Relaxed structures: In0.1875Ga0.8125As/AlP on GaAs(001)

Each layer is strained to the substrate's lattice, and an alloy is one quasirandom cell.

A superlattice of the two layers (Al24As24Ga20In4P24), relaxed in r2SCAN:
96
Lattice="7.9917 0 0 0 7.9917 0 0 0 33.2262" pbc="T T T"
Ga 3.996 0 0.71
Ga 0 3.996 0.747
Ga 3.996 3.996 0.707
In 0 0 0.757
As 2.117 0 2.241
As 5.875 0 2.241
As 2.025 3.996 2.158
As 5.967 3.996 2.158
Ga 2.057 2.015 3.612
Ga 5.935 2.015 3.612
Ga 2.057 5.977 3.612
Ga 5.935 5.977 3.612
As 0 1.999 4.911
As 0 5.993 4.911
As 3.996 2.01 5.127
As 3.996 5.981 5.127
In 0 0 6.545
In 0 3.996 6.547
Ga 3.996 0 6.565
Ga 3.996 3.996 6.559
As 2.087 0 8.089
As 5.904 0 8.089
As 2.101 3.996 8.067
As 5.89 3.996 8.068
Ga 2.052 2.012 9.489
Ga 5.939 2.012 9.489
Ga 2.052 5.98 9.489
Ga 5.939 5.98 9.489
As 0 2.085 10.82
As 0 5.907 10.82
As 3.996 1.996 10.982
As 3.996 5.996 10.982
Ga 0 3.996 12.339
In 0 0 12.353
Ga 3.996 0 12.406
Ga 3.996 3.996 12.397
As 1.986 3.996 13.798
As 6.006 3.996 13.798
As 2.076 0 13.891
As 5.916 0 13.891
Ga 2.006 2.019 15.258
Ga 5.985 2.019 15.258
Ga 2.006 5.973 15.258
Ga 5.985 5.973 15.258
As 0 2.002 16.668
As 3.996 2.02 16.691
As 0 5.989 16.668
As 3.996 5.972 16.691
Al 0 0 18.08
Al 3.996 0 18.08
Al 0 3.996 18.089
Al 3.996 3.996 18.117
P 1.996 0 19.404
P 5.995 0 19.404
P 1.99 3.996 19.42
P 6.002 3.996 19.42
Al 1.995 1.995 20.733
Al 5.997 1.995 20.733
Al 1.995 5.997 20.733
Al 5.997 5.997 20.733
P 3.996 1.997 22.048
P 3.996 5.995 22.048
P 0 1.996 22.053
P 0 5.996 22.053
Al 0 0 23.37
Al 3.996 0 23.368
Al 0 3.996 23.37
Al 3.996 3.996 23.368
P 1.997 0 24.684
P 5.995 0 24.684
P 1.998 3.996 24.689
P 5.994 3.996 24.689
Al 1.997 1.995 26.005
Al 5.995 1.995 26.005
Al 1.997 5.997 26.005
Al 5.995 5.997 26.005
P 0 1.995 27.327
P 3.996 1.988 27.318
P 0 5.997 27.327
P 3.996 6.004 27.318
Al 0 3.996 28.642
Al 3.996 3.996 28.614
Al 0 0 28.654
Al 3.996 0 28.654
P 2.015 3.996 29.937
P 5.977 3.996 29.937
P 1.996 0 29.979
P 5.996 0 29.979
Al 2.009 2.017 31.275
Al 5.982 2.017 31.275
Al 2.009 5.974 31.275
Al 5.982 5.974 31.275
P 3.996 1.999 32.605
P 0 2.096 32.553
P 0 5.896 32.553
P 3.996 5.993 32.605
